Relaxed structures: P6/mmm YSi2(10-10) on Fm-3m BaO(100)

1 cell of YSi2(10-10) on 1 of BaO(100), with [1-210] along [011]; the film is strained by −1.9% and −4.1% in the plane and +4.2% along its normal. The learned potential PET-MAD placed the film on the substrate, for up to three pairs of terminations. DFT then relaxed up to 6 Å on each side of the interface, with the rest of the substrate held and the rest of the film rigid, and the same atoms of each slab alone.

The interface (7 Ba, 7 O, 8 Si and 4 Y atoms), relaxed in r2SCAN+rVV10:
26
Lattice="3.9007 0 0 0 3.9007 0 0 0 46.08" pbc="T T F"
Ba 3.9 3.9 7.081
O 1.946 1.942 7.219
O 3.893 0.004 9.753
Ba 1.953 1.954 9.811
Ba 0 0 12.591
O 1.95 1.95 12.591
O 0 0 15.349
Ba 1.95 1.95 15.349
Ba 0 0 18.107
O 1.95 1.95 18.107
Ba 1.952 1.951 20.843
O 0.004 0.003 20.885
Ba 0.004 0.002 23.618
O 1.954 1.952 23.632
Si 1.955 1.952 25.469
Y 0.006 0.005 27.038
Si 1.956 1.956 28.047
Si 0.006 1.954 29.433
Y 1.957 0.005 30.685
Si 0.007 1.957 31.818
Si 1.956 1.95 33.103
Y 0.008 0.003 34.219
Si 1.958 1.955 35.44
Si 0.007 1.955 36.724
Y 1.956 0.003 37.894
Si 0.003 1.95 39.017

The strained slab of P6/mmm YSi2(10-10) alone (8 Si and 4 Y atoms), relaxed in r2SCAN+rVV10:
12
Lattice="3.9007 0 0 0 3.9007 0 0 0 26.88" pbc="T T F"
Si 1.957 1.958 6.8
Y 0.007 0.008 7.942
Si 1.958 1.958 9.083
Si 0.007 1.959 10.402
Y 1.958 0.009 11.636
Si 0.008 1.961 12.796
Si 1.957 1.954 14.082
Y 0.009 0.007 15.197
Si 1.958 1.959 16.419
Si 0.007 1.96 17.703
Y 1.957 0.007 18.873
Si 0.003 1.954 19.995
